Relaxed surfaces of Ti8N5 (P-4m2)

Miller indices refer to the conventional cell with roughly a = 4.2 Å, c = 8.6 Å. A slab's termination, or an adsorbate's site, needn't be the most stable one. Unless it was free, the lattice is the bulk crystal's, which may come from another functional.

A (112) slab (20 N and 32 Ti atoms), relaxed in r2SCAN:
52
Lattice="5.9128 0 0 0 10.4186 0 0 0 24.4953" pbc="T T F"
Ti 2.832 3.815 7.446
Ti 0.026 3.781 7.513
Ti 1.419 6.271 7.645
Ti 1.57 1.04 7.678
N 1.478 2.782 8.596
N 2.939 5.429 8.578
N 5.904 5.453 8.606
N 2.916 0.239 8.677
N 1.486 7.892 8.669
Ti 1.539 9.559 9.739
Ti 2.972 1.973 9.811
Ti 1.5 4.42 9.825
Ti 2.987 7.076 9.75
Ti 5.871 7.2 9.849
Ti 4.442 9.936 9.756
Ti 0.014 2.087 9.853
Ti 4.426 4.684 9.864
N 4.461 1.12 10.976
N 5.902 8.927 10.981
N 2.979 3.735 11.06
N 5.907 3.736 11.058
N 4.427 6.314 11.054
Ti 4.388 8.019 12.126
Ti 0.015 0.215 12.175
Ti 4.441 2.76 12.156
Ti 0.028 5.432 12.205
Ti 2.984 0.305 12.29
Ti 1.484 2.977 12.339
Ti 2.972 5.521 12.321
Ti 1.432 8.136 12.37
N 0.023 2.002 13.435
N 2.951 2.001 13.437
N 1.47 9.841 13.442
N 1.504 4.616 13.519
N 2.946 7.228 13.514
Ti 1.47 1.052 14.631
Ti 2.97 3.649 14.643
Ti 2.914 8.955 14.647
Ti 4.457 1.316 14.671
Ti 0.015 3.764 14.684
Ti 1.486 6.219 14.739
Ti 0.031 9.079 14.745
Ti 4.495 6.596 14.756
N 5.873 5.498 15.818
N 4.442 8.263 15.826
N 2.948 0.283 15.889
N 5.895 0.307 15.917
N 4.435 2.954 15.899
Ti 4.526 4.696 16.817
Ti 4.376 9.884 16.85
Ti 5.788 1.922 17.049
Ti 2.983 1.956 16.983

A (112) slab with CO added as an adsorbate (1 C, 40 N, 1 O and 64 Ti atoms), relaxed in r2SCAN with the first 60 atoms held:
106
Lattice="-11.8256 0 0 -5.9128 -10.4186 0 0 0 24.4953" pbc="T T F"
Ti -14.907 -6.604 6.196
Ti -8.994 -6.604 6.196
Ti -11.799 -6.638 6.263
Ti -5.887 -6.638 6.263
Ti -16.169 -9.378 6.428
Ti -10.256 -9.378 6.428
Ti -10.407 -4.148 6.395
Ti -4.494 -4.148 6.395
N -10.347 -7.636 7.346
N -4.434 -7.636 7.346
N -8.887 -4.989 7.328
N -2.974 -4.989 7.328
N -14.822 -10.18 7.427
N -8.91 -10.18 7.427
N -11.834 -4.965 7.356
N -5.921 -4.965 7.356
N -10.34 -2.527 7.419
N -4.427 -2.527 7.419
Ti -8.838 -3.342 8.5
Ti -2.926 -3.342 8.5
Ti -10.287 -0.86 8.489
Ti -4.374 -0.86 8.489
Ti -7.383 -0.483 8.506
Ti -1.47 -0.483 8.506
Ti -14.767 -8.446 8.561
Ti -8.854 -8.446 8.561
Ti -11.812 -8.332 8.603
Ti -5.899 -8.332 8.603
Ti -10.325 -5.998 8.575
Ti -4.412 -5.998 8.575
Ti -13.312 -5.735 8.614
Ti -7.399 -5.735 8.614
Ti -11.868 -3.218 8.599
Ti -5.955 -3.218 8.599
N -13.278 -9.298 9.726
N -7.365 -9.298 9.726
N -11.836 -1.491 9.731
N -5.923 -1.491 9.731
N -14.759 -6.684 9.81
N -11.831 -6.683 9.808
N -8.847 -6.684 9.81
N -5.919 -6.683 9.808
N -13.312 -4.105 9.804
N -7.399 -4.105 9.804
Ti -11.81 -10.203 10.925
Ti -5.898 -10.203 10.925
Ti -13.298 -7.659 10.906
Ti -7.385 -7.659 10.906
Ti -7.437 -2.4 10.876
Ti -1.525 -2.4 10.876
Ti -14.754 -10.114 11.04
Ti -8.841 -10.114 11.04
Ti -11.798 -4.987 10.955
Ti -5.885 -4.987 10.955
Ti -10.341 -7.442 11.089
Ti -4.429 -7.442 11.089
Ti -8.854 -4.897 11.071
Ti -2.941 -4.897 11.071
Ti -10.394 -2.282 11.12
Ti -4.481 -2.282 11.12
N -14.782 -8.426 12.203
N -11.8 -8.411 12.183
N -8.871 -8.413 12.181
N -5.879 -8.412 12.201
N -10.354 -0.561 12.213
N -4.434 -0.58 12.18
N -10.336 -5.794 12.263
N -4.41 -5.798 12.267
N -8.896 -3.194 12.267
N -2.959 -3.19 12.251
Ti -10.343 -9.375 13.368
Ti -13.252 -9.166 13.377
Ti -7.374 -9.098 13.415
Ti -8.854 -6.751 13.369
Ti -11.799 -6.653 13.432
Ti -8.907 -1.476 13.398
Ti -2.999 -1.467 13.394
Ti -16.252 -9.34 13.451
Ti -14.816 -6.793 13.466
Ti -5.874 -6.663 13.489
Ti -10.375 -4.208 13.5
Ti -4.443 -4.162 13.451
Ti -13.264 -3.822 13.526
Ti -7.34 -3.845 13.488
Ti -5.88 -1.362 13.464
Ti -11.79 -1.32 13.508
N -11.818 -10.158 14.648
N -8.886 -10.136 14.626
N -13.196 -7.573 14.608
N -7.433 -7.452 14.646
N -11.967 -4.944 14.564
N -5.941 -4.897 14.572
N -7.37 -2.189 14.557
N -1.467 -2.13 14.569
N -14.746 -10.172 14.657
N -5.945 -10.104 14.698
C -4.426 -7.483 14.874
Ti -13.42 -5.806 15.494
Ti -7.333 -5.685 15.543
O -15.367 -6.582 15.629
Ti -7.402 -0.591 15.607
Ti -1.555 -0.519 15.605
Ti -8.899 -8.452 15.702
Ti -11.883 -8.586 15.819
Ti -14.598 -8.507 15.756
Ti -6.078 -8.435 15.786

A (112) slab with CO added as an adsorbate (1 C, 40 N, 1 O and 64 Ti atoms), relaxed in r2SCAN with the first 60 atoms held:
106
Lattice="-11.8256 0 0 -5.9128 -10.4186 0 0 0 24.4953" pbc="T T F"
Ti -14.907 -6.604 6.196
Ti -8.994 -6.604 6.196
Ti -11.799 -6.638 6.263
Ti -5.887 -6.638 6.263
Ti -16.169 -9.378 6.428
Ti -10.256 -9.378 6.428
Ti -10.407 -4.148 6.395
Ti -4.494 -4.148 6.395
N -10.347 -7.636 7.346
N -4.434 -7.636 7.346
N -8.887 -4.989 7.328
N -2.974 -4.989 7.328
N -14.822 -10.18 7.427
N -8.91 -10.18 7.427
N -11.834 -4.965 7.356
N -5.921 -4.965 7.356
N -10.34 -2.527 7.419
N -4.427 -2.527 7.419
Ti -8.838 -3.342 8.5
Ti -2.926 -3.342 8.5
Ti -10.287 -0.86 8.489
Ti -4.374 -0.86 8.489
Ti -7.383 -0.483 8.506
Ti -1.47 -0.483 8.506
Ti -14.767 -8.446 8.561
Ti -8.854 -8.446 8.561
Ti -11.812 -8.332 8.603
Ti -5.899 -8.332 8.603
Ti -10.325 -5.998 8.575
Ti -4.412 -5.998 8.575
Ti -13.312 -5.735 8.614
Ti -7.399 -5.735 8.614
Ti -11.868 -3.218 8.599
Ti -5.955 -3.218 8.599
N -13.278 -9.298 9.726
N -7.365 -9.298 9.726
N -11.836 -1.491 9.731
N -5.923 -1.491 9.731
N -14.759 -6.684 9.81
N -11.831 -6.683 9.808
N -8.847 -6.684 9.81
N -5.919 -6.683 9.808
N -13.312 -4.105 9.804
N -7.399 -4.105 9.804
Ti -11.81 -10.203 10.925
Ti -5.898 -10.203 10.925
Ti -13.298 -7.659 10.906
Ti -7.385 -7.659 10.906
Ti -7.437 -2.4 10.876
Ti -1.525 -2.4 10.876
Ti -14.754 -10.114 11.04
Ti -8.841 -10.114 11.04
Ti -11.798 -4.987 10.955
Ti -5.885 -4.987 10.955
Ti -10.341 -7.442 11.089
Ti -4.429 -7.442 11.089
Ti -8.854 -4.897 11.071
Ti -2.941 -4.897 11.071
Ti -10.394 -2.282 11.12
Ti -4.481 -2.282 11.12
N -14.795 -8.414 12.187
N -11.799 -8.421 12.177
N -8.871 -8.412 12.189
N -5.893 -8.417 12.186
N -10.353 -0.582 12.198
N -4.445 -0.583 12.192
N -10.325 -5.801 12.267
N -4.411 -5.802 12.267
N -8.877 -3.187 12.269
N -2.963 -3.192 12.264
Ti -16.281 -9.373 13.375
Ti -10.345 -9.37 13.377
Ti -13.28 -9.12 13.382
Ti -7.372 -9.109 13.419
Ti -14.755 -6.757 13.386
Ti -8.874 -6.773 13.4
Ti -11.815 -6.669 13.42
Ti -5.885 -6.66 13.444
Ti -8.914 -1.469 13.416
Ti -3.008 -1.471 13.397
Ti -10.345 -4.198 13.482
Ti -4.436 -4.199 13.486
Ti -13.266 -3.849 13.541
Ti -7.353 -3.823 13.546
Ti -11.802 -1.352 13.49
Ti -5.89 -1.347 13.498
N -14.786 -10.129 14.618
N -11.848 -10.116 14.643
N -8.877 -10.144 14.64
N -13.312 -7.505 14.649
N -7.397 -7.466 14.635
N -11.877 -4.92 14.574
N -5.958 -4.936 14.574
N -1.479 -2.162 14.572
N -7.377 -2.15 14.576
N -5.938 -10.122 14.665
Ti -13.076 -5.828 15.637
Ti -7.281 -5.754 15.597
Ti -1.542 -0.549 15.599
Ti -14.779 -8.477 15.74
Ti -7.445 -0.441 15.678
Ti -11.907 -8.494 15.787
Ti -8.813 -8.481 15.759
Ti -6.078 -8.514 15.82
C -13.37 -9.366 16.988
O -13.392 -8.049 17.303
